Relaxed surfaces of IrSiNb6 (Pmna)

Miller indices refer to the conventional cell with roughly a = 5.1 Å, b = 7.2 Å, c = 7.2 Å. A slab's termination, or an adsorbate's site, needn't be the most stable one. Unless it was free, the lattice is the bulk crystal's, which may come from another functional.

A (111) slab (6 Ir, 36 Nb and 6 Si atoms), relaxed in r2SCAN with the first 16 atoms held:
48
Lattice="8.8794 0 0 -2.9541 8.352 0 0 0 24.7485" pbc="T T F"
Ir 1.486 2.096 11.011
Ir 5.925 2.096 11.011
Si 0.009 6.272 11.011
Si 4.448 6.272 11.011
Nb 8.145 0.514 11.927
Nb -0.69 3.692 11.934
Nb 2.228 4.726 11.906
Nb 2.19 7.802 11.905
Nb 5.147 4.187 12.788
Nb 6.63 6.285 12.783
Nb 2.267 0.002 12.86
Nb 3.749 2.1 12.855
Nb 6.668 1.562 13.737
Nb 0.708 2.595 13.709
Nb 0.751 5.774 13.716
Nb 3.752 6.838 13.738
Si 3.049 4.122 7.667
Si 7.271 4.246 7.673
Ir -2.747 8.323 7.724
Ir 4.345 0.051 7.771
Nb 2.177 1.667 8.206
Nb 5.239 2.598 8.213
Nb -0.657 6.671 8.202
Nb 5.061 5.779 8.259
Nb 8.104 2.105 9.17
Nb 0.72 4.178 9.155
Nb 2.287 6.217 9.263
Nb 3.748 8.349 9.273
Nb 3.593 0.547 10.092
Nb 3.785 3.645 10.149
Nb -2.155 7.75 10.128
Nb 6.628 4.779 10.178
Si 0.04 0.011 14.576
Si 4.44 0.009 14.577
Ir 2.974 4.181 14.589
Ir 7.373 4.204 14.588
Nb 2.25 1.466 15.632
Nb 5.139 2.566 15.634
Nb 5.247 5.814 15.639
Nb -0.735 6.9 15.638
Nb 6.68 0.032 16.233
Nb -0.62 2.059 16.311
Nb 2.147 6.34 16.307
Nb 0.723 4.215 16.406
Nb 3.483 3.838 17.065
Nb 6.88 4.541 17.104
Nb 3.928 0.368 17.195
Nb -2.429 7.972 17.191
